Relaxed structures: P63/mmc Cd(10-10) on P63cm YInO3(11-20)

8 cells of Cd(10-10) on 1 of YInO3(11-20), with [0001] along [1-100]; the film is strained by +2.8% and −2.1% in the plane and −0.7% along its normal. The learned potential PET-MAD placed the film on the substrate, for up to three pairs of terminations. DFT then relaxed up to 6 Å on each side of the interface, with the rest of the substrate held and the rest of the film rigid, and the same atoms of each slab alone.

The interface (80 Cd, 36 In, 108 O and 36 Y atoms), relaxed in r2SCAN+rVV10:
260
Lattice="10.8692 0 0 0 12.2627 0 0 0 44.8" pbc="T T F"
O 0.003 7.452 6.906
O 3.496 11.364 7.049
O 3.74 7.335 7.087
O 7.136 7.335 7.087
O 7.379 11.364 7.051
In 3.625 9.353 7.165
In 7.252 9.353 7.167
In 0.004 9.472 7.162
O 0.003 11.475 7.198
O 1.821 2.717 8.084
O 9.054 2.717 8.085
O 5.437 3.824 8.117
Y 5.437 6.116 8.133
Y 1.85 0.365 8.165
Y 9.022 0.365 8.165
Y 1.78 6.651 8.168
Y 9.096 6.65 8.169
O 1.811 9.063 8.211
O 9.068 9.062 8.212
O 5.437 9.694 8.217
Y 5.437 12.053 8.217
O 0.003 5.353 8.882
O 3.848 1.115 9.034
O 7.023 1.116 9.033
In 0.002 3.209 8.98
In 3.622 3.263 8.987
In 7.251 3.264 8.986
O 3.39 5.392 9.165
O 7.483 5.391 9.165
O 0.002 1.055 9.301
O 5.436 7.247 10.022
O 2.003 11.483 10.11
O 8.869 11.484 10.109
O 1.633 7.303 10.292
O 9.24 7.302 10.293
In 5.436 9.348 10.273
In 1.818 9.414 10.263
In 9.053 9.413 10.263
O 5.437 11.43 10.4
Y 3.629 0.442 11.226
Y 7.241 0.442 11.225
O 3.622 2.941 11.176
O 7.247 2.941 11.176
O 0 3.621 11.166
Y 0.001 6.011 11.221
Y 3.612 6.46 11.223
Y 7.259 6.46 11.223
O 3.62 9.001 11.244
O 7.253 9 11.243
O 0.001 9.809 11.24
Y 0.001 12.229 11.229
O 5.435 5.332 12.08
O 1.661 1.151 12.177
O 9.208 1.151 12.177
In 1.812 3.252 12.264
In 5.435 3.252 12.264
In 9.057 3.252 12.264
O 5.435 1.151 12.438
O 1.97 5.332 12.356
O 8.899 5.332 12.356
O 0 7.282 13.136
O 3.464 11.463 13.218
O 7.405 11.463 13.218
In 0 9.383 13.31
In 3.623 9.383 13.31
In 7.246 9.383 13.31
O 3.774 7.282 13.397
O 7.096 7.282 13.397
O 0 11.463 13.493
Y 1.812 0.374 14.356
Y 9.058 0.374 14.356
O 1.812 2.905 14.356
O 9.058 2.905 14.356
O 5.435 3.648 14.356
Y 5.435 6.07 14.356
Y 1.812 6.505 14.356
Y 9.058 6.505 14.356
O 1.812 9.037 14.356
O 9.058 9.037 14.356
O 5.435 9.779 14.356
Y 5.435 12.201 14.356
O 0 5.332 15.218
O 3.774 1.151 15.315
O 7.096 1.151 15.315
In 0 3.252 15.401
In 3.623 3.252 15.402
In 7.246 3.252 15.402
O 3.464 5.332 15.493
O 7.405 5.332 15.493
O 0 1.151 15.575
O 5.435 7.282 16.273
In 1.812 9.383 16.447
In 5.435 9.383 16.448
In 9.057 9.383 16.447
O 1.97 11.463 16.356
O 8.899 11.463 16.356
O 1.661 7.282 16.534
O 9.208 7.282 16.534
O 5.435 11.463 16.631
Y 3.623 0.374 17.493
Y 7.246 0.374 17.493
O 3.623 2.905 17.493
O 7.246 2.905 17.493
O 0 3.648 17.493
Y 0 6.07 17.493
Y 3.623 6.505 17.493
Y 7.246 6.505 17.493
O 3.623 9.037 17.493
O 7.246 9.037 17.493
O 0 9.779 17.493
Y 0 12.201 17.493
O 5.435 5.332 18.356
O 1.661 1.151 18.452
O 9.208 1.151 18.452
In 1.812 3.252 18.539
In 5.435 3.252 18.539
In 9.057 3.252 18.539
O 1.97 5.332 18.631
O 8.899 5.332 18.631
O 5.435 1.151 18.713
O 0 7.282 19.411
O 3.464 11.463 19.493
O 7.405 11.463 19.493
O 7.104 7.288 19.646
In 0 9.383 19.585
In 3.623 9.383 19.585
In 7.246 9.383 19.585
O 3.763 7.285 19.653
O 0.008 11.461 19.748
Y 9.052 0.344 20.59
Y 1.827 0.36 20.605
O 1.83 2.893 20.641
O 9.057 2.893 20.634
O 5.417 3.655 20.641
Y 5.437 6.074 20.578
Y 1.799 6.537 20.598
Y 9.066 6.554 20.603
O 1.812 9.051 20.637
O 5.436 9.765 20.642
Y 5.427 12.164 20.609
O 9.057 9.057 20.672
O 7.081 1.166 21.537
O 10.865 5.306 21.479
O 3.792 1.168 21.611
In 0.007 3.215 21.678
In 3.618 3.265 21.747
In 7.242 3.28 21.671
O 3.451 5.345 21.731
O 7.422 5.362 21.718
O 0 1.104 21.8
O 5.452 7.273 22.453
O 8.839 11.435 22.601
O 2.028 11.463 22.601
O 1.594 7.269 22.764
O 9.265 7.282 22.785
In 1.804 9.377 22.771
In 5.467 9.365 22.785
In 9.061 9.368 22.868
O 5.428 11.454 22.883
Y 7.216 0.485 23.615
Y 0 5.943 23.649
Y 3.607 6.468 23.617
Y 7.259 6.488 23.629
Y 10.855 12.198 23.638
Y 3.626 0.468 23.704
O 7.197 2.932 23.74
O 3.631 8.889 23.726
O 0.008 3.575 23.75
O 3.592 2.925 23.85
O 7.233 8.91 23.912
O 0.035 9.864 23.857
O 9.172 1.073 24.623
O 5.454 5.458 24.589
O 1.641 1.001 24.755
O 1.944 5.406 24.805
O 8.881 5.373 24.763
O 5.454 1.061 24.915
In 9.045 3.217 24.887
In 5.426 3.308 25.048
In 1.774 3.219 25.105
Cd 3.728 8.931 25.975
Cd 0.808 9.521 26.108
Cd 6.738 9.357 26.183
Cd 5.361 6.653 26.675
Cd 1.105 0.194 26.83
Cd 2.179 6.468 26.783
Cd 5.927 12.228 26.807
Cd 9.033 0.689 26.919
Cd 8.494 5.68 26.985
Cd 7.339 2.999 27.287
Cd 10.775 3.254 27.383
Cd 9.231 10.244 27.504
Cd 4.094 4.288 27.612
Cd 3.5 1.574 27.729
Cd 10.398 7.554 27.722
Cd 3.468 10.934 27.774
Cd 7.079 7.724 28.839
Cd 1.415 4.738 29.299
Cd 6.773 10.649 29.278
Cd 6.462 1.403 29.396
Cd 0.941 1.477 29.448
Cd 6.721 4.74 29.373
Cd 1.907 7.758 29.412
Cd 0.994 10.617 29.385
Cd 9.273 2.996 30.051
Cd 9.509 6.01 30.12
Cd 4.278 6.164 30.073
Cd 4.344 9.152 30.06
Cd 9.303 12.187 30.102
Cd 3.932 3.039 30.246
Cd 9.443 9.062 30.22
Cd 4.006 12.182 30.297
Cd 1.338 3.013 31.903
Cd 6.773 3.013 31.903
Cd 1.338 6.079 31.903
Cd 6.773 6.079 31.903
Cd 1.338 9.144 31.903
Cd 6.773 9.144 31.903
Cd 1.338 12.21 31.903
Cd 6.773 12.21 31.903
Cd 4.056 1.48 32.758
Cd 9.49 1.48 32.758
Cd 4.056 4.546 32.758
Cd 9.49 4.546 32.758
Cd 4.056 7.612 32.758
Cd 9.49 7.612 32.758
Cd 4.056 10.677 32.758
Cd 9.49 10.677 32.758
Cd 1.339 1.479 34.615
Cd 6.773 1.479 34.615
Cd 1.339 4.545 34.615
Cd 6.773 4.545 34.615
Cd 1.339 7.61 34.615
Cd 6.773 7.61 34.615
Cd 1.339 10.676 34.615
Cd 6.773 10.676 34.615
Cd 4.051 3.008 35.261
Cd 9.486 3.008 35.261
Cd 4.051 6.074 35.261
Cd 9.486 6.074 35.261
Cd 4.051 9.139 35.261
Cd 9.486 9.139 35.261
Cd 4.051 12.205 35.261
Cd 9.486 12.205 35.261
Cd 1.326 3.009 37.42
Cd 6.761 3.009 37.42
Cd 1.326 6.075 37.42
Cd 6.761 6.075 37.42
Cd 1.326 9.14 37.42
Cd 6.761 9.14 37.42
Cd 1.326 12.206 37.42
Cd 6.761 12.206 37.42
Cd 4.041 1.476 37.867
Cd 9.475 1.476 37.867
Cd 4.041 4.542 37.867
Cd 9.475 4.542 37.867
Cd 4.041 7.607 37.867
Cd 9.475 7.607 37.867
Cd 4.041 10.673 37.867
Cd 9.475 10.673 37.867

The slab of P63cm YInO3(11-20) alone (36 In, 108 O and 36 Y atoms), relaxed in r2SCAN+rVV10:
180
Lattice="10.8692 0 0 0 12.2627 0 0 0 32" pbc="T T F"
O 0.003 7.452 6.981
O 3.496 11.364 7.125
O 7.379 11.364 7.127
O 3.74 7.335 7.162
O 7.136 7.335 7.162
In 3.625 9.353 7.24
In 7.252 9.353 7.243
In 0.004 9.472 7.237
O 0.003 11.475 7.274
Y 1.85 0.365 8.24
Y 9.022 0.365 8.24
O 1.821 2.717 8.159
O 9.054 2.717 8.161
O 5.437 3.824 8.192
Y 5.437 6.116 8.209
Y 1.78 6.651 8.244
Y 9.096 6.65 8.245
O 1.811 9.063 8.287
O 9.068 9.062 8.288
O 5.437 9.694 8.293
Y 5.437 12.053 8.292
O 0.003 5.353 8.957
O 3.848 1.115 9.11
O 7.023 1.116 9.109
In 0.002 3.209 9.055
In 3.622 3.263 9.062
In 7.251 3.264 9.062
O 3.39 5.392 9.24
O 7.483 5.391 9.24
O 0.002 1.055 9.377
O 5.436 7.247 10.098
O 2.003 11.483 10.185
O 8.869 11.484 10.184
In 5.436 9.348 10.349
In 1.818 9.414 10.339
In 9.053 9.413 10.339
O 1.633 7.303 10.368
O 9.24 7.302 10.369
O 5.437 11.43 10.476
O 0 3.621 11.242
Y 3.629 0.442 11.301
Y 7.241 0.442 11.301
O 3.622 2.941 11.251
O 7.247 2.941 11.251
Y 0.001 6.011 11.296
Y 3.612 6.46 11.299
Y 7.259 6.46 11.298
O 3.62 9.001 11.32
O 7.253 9 11.319
O 0.001 9.809 11.316
Y 0.001 12.229 11.305
O 5.435 5.332 12.156
O 1.661 1.151 12.253
O 9.208 1.151 12.253
In 1.812 3.252 12.34
In 5.435 3.252 12.339
In 9.057 3.252 12.34
O 1.97 5.332 12.431
O 8.899 5.332 12.431
O 5.435 1.151 12.514
O 0 7.282 13.211
O 3.464 11.463 13.294
O 7.405 11.463 13.294
In 0 9.383 13.386
In 3.623 9.383 13.385
In 7.246 9.383 13.385
O 3.774 7.282 13.472
O 7.096 7.282 13.472
O 0 11.463 13.569
Y 1.812 0.374 14.431
Y 9.058 0.374 14.431
O 1.812 2.905 14.431
O 9.058 2.905 14.431
O 5.435 3.648 14.431
Y 5.435 6.07 14.431
Y 1.812 6.505 14.431
Y 9.058 6.505 14.431
O 1.812 9.037 14.431
O 9.058 9.037 14.431
O 5.435 9.779 14.431
Y 5.435 12.201 14.431
O 0 5.332 15.294
O 3.774 1.151 15.39
O 7.096 1.151 15.39
In 0 3.252 15.477
In 3.623 3.252 15.477
In 7.246 3.252 15.477
O 3.464 5.332 15.569
O 7.405 5.332 15.569
O 0 1.151 15.651
O 5.435 7.282 16.349
O 1.97 11.463 16.431
O 8.899 11.463 16.431
In 1.812 9.383 16.523
In 5.435 9.383 16.523
In 9.057 9.383 16.523
O 1.661 7.282 16.61
O 9.208 7.282 16.61
O 5.435 11.463 16.707
Y 3.623 0.374 17.569
Y 7.246 0.374 17.569
O 3.623 2.905 17.569
O 7.246 2.905 17.569
O 0 3.648 17.569
Y 0 6.07 17.569
Y 3.623 6.505 17.569
Y 7.246 6.505 17.569
O 3.623 9.037 17.569
O 7.246 9.037 17.569
O 0 9.779 17.569
Y 0 12.201 17.569
O 5.435 5.332 18.431
O 1.661 1.151 18.528
O 9.208 1.151 18.528
In 1.812 3.252 18.615
In 5.435 3.252 18.615
In 9.057 3.252 18.615
O 1.97 5.332 18.707
O 8.899 5.332 18.707
O 5.435 1.151 18.789
O 0 7.282 19.487
O 3.464 11.463 19.569
O 7.405 11.463 19.569
O 3.764 7.293 19.727
O 7.104 7.293 19.727
In 0 9.383 19.661
In 3.623 9.383 19.661
In 7.246 9.383 19.661
O 0 11.461 19.826
Y 1.822 0.323 20.698
Y 9.047 0.323 20.698
O 1.816 2.863 20.683
O 9.053 2.863 20.683
O 5.434 3.69 20.684
Y 5.434 6.108 20.686
Y 1.806 6.571 20.695
Y 9.063 6.571 20.695
Y 5.434 12.147 20.701
O 1.812 9.073 20.75
O 9.057 9.072 20.75
O 5.434 9.756 20.76
O 0 5.297 21.522
O 3.803 1.173 21.63
O 7.066 1.174 21.63
In 0 3.211 21.653
In 3.617 3.287 21.66
In 7.251 3.287 21.66
O 3.435 5.361 21.802
O 7.433 5.361 21.802
O 0 1.106 21.895
O 5.434 7.193 22.608
O 2.051 11.521 22.749
O 8.817 11.521 22.749
O 1.584 7.247 22.882
O 9.284 7.247 22.882
In 5.434 9.347 22.943
In 1.814 9.394 22.934
In 9.054 9.394 22.934
O 5.434 11.489 23.035
O 3.628 2.942 23.715
O 7.24 2.942 23.715
O -0.001 3.558 23.711
Y 0 5.925 23.702
Y 3.659 0.516 23.75
Y 7.209 0.516 23.75
Y 3.588 6.492 23.755
Y 7.28 6.492 23.755
O 3.616 8.839 23.835
O 7.253 8.839 23.835
O -0.001 9.966 23.802
Y 0 12.251 23.79
O 5.434 5.341 24.694
O 1.697 1.202 24.809
O 9.171 1.202 24.809
In 1.814 3.223 24.756
In 9.054 3.223 24.756
In 5.434 3.338 24.758
O 1.944 5.236 24.85
O 8.924 5.236 24.85
O 5.434 1.312 24.997

The strained slab of P63/mmc Cd(10-10) alone (80 Cd atoms), relaxed in r2SCAN+rVV10:
80
Lattice="10.8692 0 0 0 12.2627 0 0 0 24" pbc="T T F"
Cd 0.181 3.05 6.513
Cd 5.589 3.039 6.54
Cd 0.158 6.114 6.535
Cd 5.596 6.093 6.523
Cd 0.178 9.173 6.534
Cd 5.616 9.164 6.526
Cd 0.191 12.236 6.524
Cd 5.626 12.236 6.539
Cd 2.972 4.562 6.739
Cd 8.419 4.567 6.745
Cd 2.992 1.486 6.772
Cd 8.446 1.508 6.772
Cd 2.993 7.629 6.778
Cd 8.418 7.644 6.752
Cd 3.018 10.69 6.776
Cd 8.44 10.714 6.768
Cd 0.984 1.502 9.04
Cd 6.441 1.506 9.042
Cd 0.978 4.567 9.041
Cd 6.431 4.569 9.038
Cd 0.978 7.628 9.045
Cd 6.395 7.623 9.038
Cd 1.008 10.701 9.043
Cd 6.442 10.692 9.045
Cd 3.8 3.035 9.619
Cd 9.232 3.033 9.618
Cd 3.782 6.086 9.615
Cd 9.22 6.099 9.622
Cd 3.806 9.166 9.633
Cd 9.245 9.162 9.617
Cd 3.816 12.235 9.623
Cd 9.251 12.221 9.633
Cd 1.324 3.033 11.524
Cd 6.758 3.033 11.524
Cd 1.324 6.099 11.524
Cd 6.758 6.099 11.524
Cd 1.324 9.165 11.524
Cd 6.758 9.165 11.524
Cd 1.324 12.23 11.524
Cd 6.758 12.23 11.524
Cd 4.041 1.5 12.379
Cd 9.476 1.5 12.379
Cd 4.041 4.566 12.379
Cd 9.476 4.566 12.379
Cd 4.041 7.632 12.379
Cd 9.476 7.632 12.379
Cd 4.041 10.697 12.379
Cd 9.476 10.697 12.379
Cd 1.324 1.499 14.235
Cd 6.759 1.499 14.235
Cd 1.324 4.564 14.235
Cd 6.759 4.564 14.235
Cd 1.324 7.63 14.235
Cd 6.759 7.63 14.235
Cd 1.324 10.696 14.235
Cd 6.759 10.696 14.235
Cd 4.037 3.028 14.882
Cd 9.471 3.028 14.882
Cd 4.037 6.094 14.882
Cd 9.471 6.094 14.882
Cd 4.037 9.159 14.882
Cd 9.471 9.159 14.882
Cd 4.037 12.225 14.882
Cd 9.471 12.225 14.882
Cd 1.311 3.029 17.04
Cd 6.746 3.029 17.04
Cd 1.311 6.095 17.04
Cd 6.746 6.095 17.04
Cd 1.311 9.16 17.04
Cd 6.746 9.16 17.04
Cd 1.311 12.226 17.04
Cd 6.746 12.226 17.04
Cd 4.026 1.496 17.487
Cd 9.461 1.496 17.487
Cd 4.026 4.562 17.487
Cd 9.461 4.562 17.487
Cd 4.026 7.627 17.487
Cd 9.461 7.627 17.487
Cd 4.026 10.693 17.487
Cd 9.461 10.693 17.487
